Relaxed structures: P21/c XeF3(10-1) on R-3m Bi2Se3(0001)

1 cell of XeF3(10-1) on 4 of Bi2Se3(0001), with [010] along [10-10]; the film is strained by −0.4% and −3.5% in the plane and +2.0% along its normal. The learned potential PET-MAD placed the film on the substrate, for up to three pairs of terminations. DFT then relaxed up to 6 Å on each side of the interface, with the rest of the substrate held and the rest of the film rigid, and the same atoms of each slab alone.

The interface (24 Bi, 54 F, 36 Se and 18 Xe atoms), relaxed in r2SCAN+rVV10:
132
Lattice="0 7.1838 0 -8.2951 0 0 0 0 64" pbc="T T F"
Se -8.287 0.007 7.189
Se -4.139 0.007 7.189
Se -6.213 3.599 7.189
Se -2.066 3.599 7.189
Bi -6.215 1.204 8.727
Bi -2.067 1.204 8.727
Bi -8.289 4.795 8.727
Bi -4.141 4.795 8.727
Se -8.29 2.398 10.664
Se -4.143 2.398 10.664
Se -6.216 5.99 10.664
Se -2.069 5.99 10.664
Bi -4.148 0 12.583
Bi 0 0 12.583
Bi -6.221 3.592 12.583
Bi -2.074 3.592 12.583
Se -6.221 1.197 14.142
Se -2.074 1.197 14.142
Se -4.148 4.789 14.142
Se 0 4.789 14.142
Se -4.148 2.395 16.888
Se 0 2.395 16.888
Se -6.221 5.986 16.888
Se -2.074 5.986 16.888
Bi -4.148 0 18.447
Bi 0 0 18.447
Bi -6.221 3.592 18.447
Bi -2.074 3.592 18.447
Se -6.221 1.197 20.383
Se -2.074 1.197 20.383
Se -4.148 4.789 20.383
Se 0 4.789 20.383
Bi -4.148 2.395 22.318
Bi 0 2.395 22.318
Bi -6.221 5.986 22.318
Bi -2.074 5.986 22.318
Se -4.148 0 23.877
Se 0 0 23.877
Se -6.221 3.592 23.877
Se -2.074 3.592 23.877
Se -6.221 1.197 26.623
Se -2.074 1.197 26.623
Se -4.148 4.789 26.623
Se 0 4.789 26.623
Bi -4.148 2.395 28.182
Bi 0 2.395 28.182
Bi -6.221 5.986 28.182
Bi -2.074 5.986 28.182
Se -4.132 0.005 30.116
Se -0.011 0.006 30.118
Se -6.225 3.581 30.102
Se -2.062 3.568 30.113
Bi -6.215 1.192 32.037
Bi -4.147 4.775 32.017
Bi -0.005 4.776 32.03
Bi -2.073 1.181 32.091
Se -8.265 2.408 33.592
Se -4.173 2.406 33.597
Se -2.093 5.934 33.59
Se -6.193 5.953 33.556
F -8.023 6.988 35.58
F -2.157 1.266 35.703
Xe -5.053 0.389 36.918
F -6.486 1.799 36.861
F -3.614 6.166 36.938
Xe -0.913 0.466 37.007
F -1.453 4.527 37.673
F -3.956 3.289 37.756
F -2.142 1.073 38.422
F -8.012 6.891 38.376
F -8.286 2.583 39.114
Xe -2.716 4.004 39.096
Xe -6.87 4.009 39.191
F -5.461 5.439 39.256
F -5.814 1.088 40.11
F -3.372 6.852 40.242
F -3.957 3.441 40.507
F -1.496 4.716 40.464
F -1.948 1.819 41.44
Xe -4.655 0.386 41.542
Xe -0.516 0.411 41.526
F -7.381 6.178 41.599
F -7.814 3.334 42.363
F -5.343 4.68 42.497
F -5.926 1.054 42.886
F -3.487 6.895 42.968
F -3.95 2.578 43.738
Xe -6.67 4.021 43.813
Xe -2.519 4.01 43.804
F -1.084 5.44 43.852
F -1.569 1.147 44.678
F -7.414 6.986 44.752
F -7.979 3.357 45.141
F -5.539 4.709 45.27
Xe -4.559 0.414 46.119
Xe -0.415 0.427 46.103
F -5.986 1.839 46.064
F -3.145 6.162 46.179
F -3.594 3.334 46.932
F -1.124 4.68 47.066
F -1.706 1.054 47.455
F -7.562 6.895 47.537
F -8.025 2.578 48.307
Xe -6.595 4.01 48.373
Xe -2.45 4.021 48.383
F -5.159 5.44 48.421
F -5.644 1.147 49.248
F -3.195 6.986 49.321
F -3.759 3.357 49.71
F -1.319 4.709 49.839
F -1.766 1.839 50.633
Xe -4.49 0.427 50.672
Xe -0.339 0.414 50.688
F -7.22 6.162 50.748
F -7.574 3.281 51.748
F -5.135 4.633 51.693
F -5.757 1.085 52.039
F -3.329 6.887 52.1
F -3.629 2.558 52.922
Xe -6.362 4.021 53.122
Xe -2.208 3.995 53.056
F -0.789 5.428 53.19
F -1.08 1.133 53.941
F -6.978 6.874 53.991
F -5.116 4.747 54.465
F -7.607 3.421 54.553
F -5.523 1.849 55.18
Xe -4.049 0.469 55.298
Xe -8.208 0.416 55.368
F -2.602 6.254 55.446
F -1.112 1.203 56.722
F -7.01 6.901 56.773

The strained slab of P21/c XeF3(10-1) alone (54 F and 18 Xe atoms), relaxed in r2SCAN+rVV10:
72
Lattice="0 7.1838 0 -8.2951 0 0 0 0 34.56" pbc="T T F"
F -2.031 1.086 6.627
F -7.933 6.857 6.668
Xe -0.849 0.397 8.02
F -6.441 1.756 8.005
Xe -5.003 0.355 8.082
F -3.555 6.146 8.146
F -1.436 4.515 8.876
F -3.945 3.284 8.972
F -2.089 1.092 9.383
F -7.971 6.886 9.443
F -8.246 2.566 10.292
Xe -2.687 3.981 10.301
Xe -6.839 3.997 10.382
F -5.43 5.431 10.463
F -5.748 1.101 11.32
F -3.322 6.906 11.385
F -3.925 3.417 11.719
F -1.467 4.698 11.669
F -1.885 1.84 12.589
Xe -4.58 0.399 12.736
Xe -0.454 0.425 12.678
F -7.326 6.189 12.773
F -7.736 3.337 13.556
F -5.265 4.683 13.69
F -5.848 1.058 14.079
F -3.409 6.898 14.161
F -3.872 2.582 14.931
Xe -6.592 4.024 15.007
Xe -2.441 4.013 14.998
F -1.006 5.443 15.045
F -1.491 1.151 15.872
F -7.336 6.989 15.945
F -7.901 3.36 16.334
F -5.461 4.713 16.463
Xe -4.481 0.418 17.312
Xe -0.336 0.431 17.296
F -5.907 1.843 17.257
F -3.067 6.165 17.372
F -3.516 3.337 18.125
F -1.046 4.683 18.259
F -1.628 1.058 18.648
F -7.484 6.898 18.73
F -7.947 2.582 19.5
Xe -6.516 4.013 19.567
Xe -2.372 4.024 19.576
F -5.081 5.443 19.614
F -5.566 1.151 20.441
F -3.116 6.989 20.514
F -3.681 3.36 20.903
F -1.241 4.713 21.032
F -1.688 1.843 21.826
Xe -4.412 0.431 21.865
Xe -0.261 0.418 21.881
F -7.142 6.165 21.941
F -7.496 3.285 22.941
F -5.057 4.637 22.886
F -5.679 1.088 23.233
F -3.251 6.891 23.293
F -3.551 2.562 24.116
Xe -2.13 3.998 24.249
Xe -6.284 4.025 24.316
F -0.711 5.431 24.383
F -1.002 1.137 25.134
F -6.9 6.878 25.184
F -7.529 3.425 25.747
F -5.037 4.751 25.658
F -5.445 1.852 26.373
Xe -3.971 0.472 26.491
Xe -8.13 0.419 26.561
F -2.524 6.258 26.639
F -1.033 1.206 27.916
F -6.932 6.904 27.967
